Relaxed crystal structures

CoPb (P4/nmm), relaxed in r2SCAN:
{"group": "P4/nmm", "origin": 2, "cell": {"a": 3.138, "c": 8.439}, "sites": [["Co", "2c", 0.25, 0.25, 0.0559], ["Pb", "2c", 0.25, 0.25, 0.7087]]}

CoPb (P6/mmm), relaxed in r2SCAN:
{"group": "P6/mmm", "cell": {"a": 5.451, "c": 4.49}, "sites": [["Co", "3f", 0.5, 0, 0], ["Pb", "1a", 0, 0, 0], ["Pb", "2d", "1/3", "2/3", 0.5]]}

CoPb (P4/nmm), relaxed in r2SCAN:
{"group": "P4/nmm", "origin": 2, "cell": {"a": 3.494, "c": 34.409}, "sites": [["Co", "2a", 0.75, 0.25, 0], ["Co", "2c", 0.25, 0.25, 0.0513], ["Co", "2c", 0.25, 0.25, 0.9484], ["Co", "4f", 0.75, 0.25, 0.1015], ["Pb", "2c", 0.25, 0.25, 0.1667], ["Pb", "2c", 0.25, 0.25, 0.7564], ["Pb", "2c", 0.25, 0.25, 0.3149], ["Pb", "2c", 0.25, 0.25, 0.6097], ["Pb", "2c", 0.25, 0.25, 0.463]]}

CoPb (P4/nmm), relaxed in r2SCAN:
{"group": "P4/nmm", "origin": 2, "cell": {"a": 3.508, "c": 102.243}, "sites": [["Co", "2c", 0.25, 0.25, 0], ["Co", "4f", 0.75, 0.25, 0.0172], ["Co", "2c", 0.25, 0.25, 0.0344], ["Co", "2c", 0.25, 0.25, 0.9656], ["Co", "4f", 0.75, 0.25, 0.0516], ["Co", "2c", 0.25, 0.25, 0.0688], ["Co", "2c", 0.25, 0.25, 0.9312], ["Co", "4f", 0.75, 0.25, 0.086], ["Co", "2c", 0.25, 0.25, 0.1032], ["Co", "2c", 0.25, 0.25, 0.8967], ["Co", "4f", 0.75, 0.25, 0.12], ["Pb", "2c", 0.25, 0.25, 0.1419], ["Pb", "2c", 0.25, 0.25, 0.8324], ["Pb", "2c", 0.25, 0.25, 0.1915], ["Pb", "2c", 0.25, 0.25, 0.7833], ["Pb", "2c", 0.25, 0.25, 0.2411], ["Pb", "2c", 0.25, 0.25, 0.7341], ["Pb", "2c", 0.25, 0.25, 0.2904], ["Pb", "2c", 0.25, 0.25, 0.6848], ["Pb", "2c", 0.25, 0.25, 0.3397], ["Pb", "2c", 0.25, 0.25, 0.6355], ["Pb", "2c", 0.25, 0.25, 0.389], ["Pb", "2c", 0.25, 0.25, 0.5863], ["Pb", "2c", 0.25, 0.25, 0.4383], ["Pb", "2c", 0.25, 0.25, 0.5369], ["Pb", "2c", 0.25, 0.25, 0.4876]]}

CoPb (Immm), relaxed in r2SCAN:
{"group": "Immm", "cell": {"a": 4.972, "b": 3.589, "c": 46.97}, "sites": [["Co", "4f", 0.2497, 0.5, 0], ["Co", "4i", 0, 0, 0.0258], ["Co", "4j", 0.5, 0, 0.0264], ["Co", "8m", 0.24, 0, 0.4489], ["Pb", "4i", 0, 0, 0.0868], ["Pb", "4i", 0, 0, 0.3896], ["Pb", "4i", 0, 0, 0.1596], ["Pb", "4i", 0, 0, 0.3076], ["Pb", "4i", 0, 0, 0.2336]]}

CoPb (P-3), relaxed in r2SCAN:
{"group": "P-3", "cell": {"a": 6.412, "c": 25.797}, "sites": [["Co", "1a", 0, 0, 0], ["Co", "6g", 0.4271, 0.1411, 0.0021], ["Co", "2d", "1/3", "2/3", 0.0734], ["Co", "6g", 0.7592, 0.8097, 0.0796], ["Co", "6g", 0.9084, 0.5257, 0.0799], ["Pb", "2c", 0, 0, 0.1728], ["Pb", "2d", "1/3", "2/3", 0.173], ["Pb", "2d", "1/3", "2/3", 0.8276], ["Pb", "6g", 0.3306, -0.0003, 0.2889], ["Pb", "6g", 0.6658, 0.0012, 0.3918], ["Pb", "1b", 0, 0, 0.5], ["Pb", "2d", "1/3", "2/3", 0.4998]]}

CoPb (P63/mmc), relaxed in r2SCAN:
{"group": "P6_3/mmc", "cell": {"a": 4.278, "c": 4.857}, "sites": [["Co", "2a", 0, 0, 0], ["Pb", "2c", "1/3", "2/3", 0.25]]}

CoPb (P4/nmm), relaxed in r2SCAN:
{"group": "P4/nmm", "origin": 2, "cell": {"a": 3.504, "c": 61.509}, "sites": [["Co", "2a", 0.75, 0.25, 0], ["Co", "2c", 0.25, 0.25, 0.0286], ["Co", "2c", 0.25, 0.25, 0.0857], ["Co", "2c", 0.25, 0.25, 0.914], ["Co", "2c", 0.25, 0.25, 0.9714], ["Co", "4f", 0.75, 0.25, 0.0572], ["Co", "4f", 0.75, 0.25, 0.1138], ["Pb", "2c", 0.25, 0.25, 0.1501], ["Pb", "2c", 0.25, 0.25, 0.2327], ["Pb", "2c", 0.25, 0.25, 0.3153], ["Pb", "2c", 0.25, 0.25, 0.3973], ["Pb", "2c", 0.25, 0.25, 0.4793], ["Pb", "2c", 0.25, 0.25, 0.5614], ["Pb", "2c", 0.25, 0.25, 0.6435], ["Pb", "2c", 0.25, 0.25, 0.7253], ["Pb", "2c", 0.25, 0.25, 0.807]]}
